Relaxed structures: Ccce AuSn4(010) on P213 FeSi(100)

1 cell of AuSn4(010) on 2 of FeSi(100), with [100] along [011]; the film is strained by −4.5% and −4.8% in the plane and +5.4% along its normal. The learned potential PET-MAD placed the film on the substrate, for up to three pairs of terminations. DFT then relaxed up to 6 Å on each side of the interface, with the rest of the substrate held and the rest of the film rigid, and the same atoms of each slab alone.

The strained slab of Ccce AuSn4(010) alone (4 Au and 16 Sn atoms), relaxed in r2SCAN+rVV10:
20
Lattice="4.3987 4.3987 0 -4.3987 4.3987 0 0 0 25.6" pbc="T T F"
Sn -0.498 1.99 7.066
Sn -0.076 4.45 8.745
Sn -2.341 6.368 8.68
Sn -0.079 8.317 8.748
Au 2.006 6.379 9.043
Sn -0.534 3.461 11.48
Sn 3.873 4.9 11.48
Sn -2.057 6.39 11.585
Sn 0.995 6.367 11.598
Au -2.682 4.174 13.236
Au 1.717 4.173 13.241
Sn -0.506 4.854 14.911
Sn -0.456 7.903 14.909
Sn 1.029 2.002 14.957
Sn 2.414 6.354 14.953
Sn 1.929 2.604 17.729
Sn 1.496 5.736 17.72
Sn -1.104 4.428 17.791
Sn 0.133 8.307 17.795
Au -0.487 1.97 18.552
